Relaxed structures from a DFT study of Na on Zr's site in HfZrO4 (P-1)

They can include metastable forms and reference structures, such as a clean host or a free molecule. Learned potentials proposed many of the starting structures, and made any amorphous part.

A periodic cell (Hf12NaO48Zr11, charge -3), relaxed in DD-RSH-CAM:
72
Lattice="-6.0065 5.1987 -5.2178 -6.0416 -5.2094 -5.2139 -3.3502 0.0228 10.493" pbc="T T T"
O -8.422 -0.983 -7.1
Na -10.263 0.145 -6.72
Hf -7.356 -2.392 -6.311
Hf -7.392 2.809 -6.268
O -9.028 1.816 -5.937
O -11.016 -1.382 -5.186
O -6.233 -3.978 -5.13
O -6.241 1.252 -5.069
O -11.486 1.36 -4.946
O -8.11 -1.738 -4.406
O -8.09 3.534 -4.395
Hf -9.785 2.352 -4.161
Hf -9.852 -2.801 -4.112
Zr -6.916 -0.253 -3.665
Zr -12.034 -0.214 -3.692
O -8.6 0.881 -3.345
O -5.467 3.737 -2.77
O -10.469 -1.339 -2.662
O -5.311 -1.337 -2.718
O -5.961 -3.781 -2.587
O -10.907 1.315 -2.411
O -5.798 1.288 -2.442
O -12.804 -0.893 -1.792
O -7.649 -0.922 -1.797
O -2.518 -0.868 -1.833
O -7.668 4.33 -1.768
Zr -14.504 0.227 -1.486
Zr -9.345 0.216 -1.46
Zr -4.235 0.214 -1.496
Hf -6.423 -2.46 -1.079
Hf -6.44 2.848 -1.056
O -8.203 -3.479 -0.759
O -3.041 1.706 -0.764
O -8.143 1.699 -0.737
O -10.061 -1.266 -0.07
O -4.905 -1.266 -0.112
O -5.354 1.236 0.152
O -10.457 1.298 0.163
O -12.389 -1.718 0.815
O -7.243 -1.68 0.804
O -7.281 3.542 0.808
Hf -8.93 -2.796 1.127
Hf -8.924 2.393 1.13
Zr -6.032 -0.237 1.537
Zr -11.241 -0.209 1.63
Zr -0.859 -0.195 1.563
O -12.816 0.951 1.725
O -2.637 0.873 1.843
O -7.767 -4.306 1.853
O -7.714 0.919 1.868
O -9.472 -1.339 2.531
O -4.483 -1.349 2.507
O -9.591 3.889 2.501
O -10.07 -3.842 2.766
O -10.017 1.367 2.801
O -4.928 1.366 2.765
O -6.758 -0.87 3.435
Zr -8.479 0.221 3.743
Zr -3.344 0.238 3.713
Hf -5.581 -2.386 4.164
Hf -5.576 2.838 4.176
O -7.315 -3.445 4.42
O -7.279 1.712 4.473
O -4.031 -1.252 5.115
O -9.111 3.944 5.132
O -9.159 -1.25 5.162
O -4.47 1.289 5.377
O -6.342 -1.671 6.03
Hf -8.051 -2.842 6.379
Hf -8.058 2.399 6.368
Zr -5.151 -0.204 6.772
O -6.839 0.925 7.104

A periodic cell (Hf12NaO48Zr11, charge -2, net moment 1 μB), relaxed in DD-RSH-CAM:
72
Lattice="-6.0065 5.1987 -5.2178 -6.0416 -5.2094 -5.2139 -3.3502 0.0228 10.493" pbc="T T T"
O -8.21 -0.863 -7.032
Na -10.291 0.172 -6.724
Hf -7.399 2.81 -6.271
Hf -7.303 -2.518 -6.22
O -9.042 1.822 -5.954
O -10.997 -1.37 -5.2
O -6.237 -3.981 -5.124
O -6.241 1.245 -5.083
O -11.493 1.364 -4.953
O -8.106 -1.759 -4.404
O -8.089 3.524 -4.39
Hf -9.791 2.356 -4.169
Hf -9.865 -2.799 -4.106
Zr -6.909 -0.257 -3.673
Zr -12.023 -0.207 -3.701
O -8.601 0.871 -3.369
O -5.443 3.739 -2.755
O -10.469 -1.346 -2.669
O -5.3 -1.335 -2.708
O -5.967 -3.773 -2.591
O -5.803 1.288 -2.454
O -10.905 1.322 -2.423
O -12.784 -0.891 -1.783
O -7.645 -0.925 -1.809
O -2.51 -0.846 -1.817
O -7.666 4.326 -1.768
Zr -14.481 0.195 -1.491
Zr -9.327 0.22 -1.493
Zr -4.248 0.207 -1.503
Hf -6.433 -2.463 -1.076
Hf -6.43 2.843 -1.054
O -3.053 1.752 -0.798
O -8.219 -3.48 -0.749
O -8.145 1.703 -0.741
O -10.058 -1.25 -0.089
O -4.929 -1.264 -0.107
O -5.353 1.239 0.148
O -10.467 1.304 0.14
O -12.363 -1.719 0.848
O -7.286 -1.673 0.817
O -7.263 3.535 0.814
Hf -8.944 -2.817 1.117
Hf -8.916 2.415 1.123
Zr -6.053 -0.233 1.535
Zr -11.216 -0.135 1.488
Zr -0.859 -0.214 1.581
O -12.837 0.896 1.731
O -7.765 -4.309 1.85
O -2.642 0.867 1.831
O -7.741 0.912 1.871
O -4.506 -1.342 2.506
O -9.583 3.899 2.503
O -9.648 -1.318 2.566
O -10.049 -3.854 2.779
O -10.031 1.392 2.768
O -4.938 1.361 2.764
O -6.805 -0.881 3.433
Zr -3.35 0.227 3.705
Zr -8.506 0.244 3.751
Hf -5.597 -2.376 4.149
Hf -5.572 2.826 4.175
O -7.32 -3.455 4.432
O -7.288 1.721 4.469
O -4.037 -1.254 5.108
O -9.11 3.942 5.142
O -9.135 -1.279 5.181
O -4.476 1.287 5.38
O -6.323 -1.703 6.05
Hf -8.035 -2.836 6.399
Hf -8.053 2.4 6.367
Zr -5.155 -0.207 6.776
O -6.846 0.911 7.092

A periodic cell (Hf12NaO48Zr11, net moment 1 μB), relaxed in DD-RSH-CAM:
72
Lattice="-6.0065 5.1987 -5.2178 -6.0416 -5.2094 -5.2139 -3.3502 0.0228 10.493" pbc="T T T"
O -8.421 -0.909 -7.12
O -9.184 1.866 -7.044
Na -10.396 -0.04 -6.665
Hf -7.426 -2.401 -6.317
O -6.289 -3.95 -5.163
O -11.049 -1.436 -5.164
O -6.249 1.277 -5.086
O -11.31 1.345 -4.977
O -8.178 3.336 -4.585
O -8.125 -1.738 -4.413
Hf -9.866 -2.814 -4.101
Hf -4.872 -2.746 -4.146
Hf -9.913 2.436 -3.957
Zr -12.022 -0.242 -3.682
Zr -6.974 -0.21 -3.657
O -8.664 0.888 -3.403
O -5.501 3.747 -2.783
O -5.355 -1.318 -2.694
O -5.927 -3.828 -2.649
O -10.477 -1.328 -2.65
O -5.802 1.283 -2.451
O -10.916 1.346 -2.349
O -7.745 4.228 -1.878
O -12.829 -0.947 -1.837
O -7.675 -0.936 -1.813
O -2.486 -0.872 -1.824
Zr -9.351 0.192 -1.453
Zr -4.241 0.204 -1.481
Zr -14.471 0.259 -1.473
Hf -6.401 -2.46 -1.086
Hf -6.472 2.82 -1.071
O -3.072 1.72 -0.77
O -8.116 -3.572 -0.73
O -8.154 1.67 -0.724
O -10.028 -1.289 -0.059
O -4.861 -1.313 -0.093
O -5.366 1.197 0.15
O -10.466 1.261 0.235
O -7.336 3.624 0.745
O -7.217 -1.677 0.755
O -12.401 -1.59 0.826
Hf -8.88 -2.833 1.115
Hf -8.897 2.401 1.125
Zr -6.056 -0.224 1.54
Zr -0.927 -0.227 1.532
Zr -11.028 -0.293 1.627
O -2.656 0.824 1.823
O -7.678 0.946 1.907
O -7.654 -4.205 1.962
O -12.565 1.399 2.25
O -9.474 -1.329 2.499
O -9.561 3.896 2.528
O -4.514 -1.333 2.56
O -10.03 -3.831 2.756
O -9.952 1.368 2.815
O -4.918 1.366 2.788
O -6.816 -0.964 3.432
Zr -3.349 0.227 3.731
Zr -8.429 0.236 3.778
Hf -10.552 2.898 4.138
Hf -5.573 2.844 4.187
Hf -5.615 -2.398 4.264
O -7.249 1.698 4.533
O -7.217 -3.64 4.73
O -4.074 -1.272 5.15
O -9.124 3.971 5.131
O -9.172 -1.266 5.173
O -4.434 1.29 5.382
O -6.419 -1.63 6.058
Hf -8.036 2.401 6.403
Zr -5.159 -0.181 6.785
O -6.812 0.963 7.145
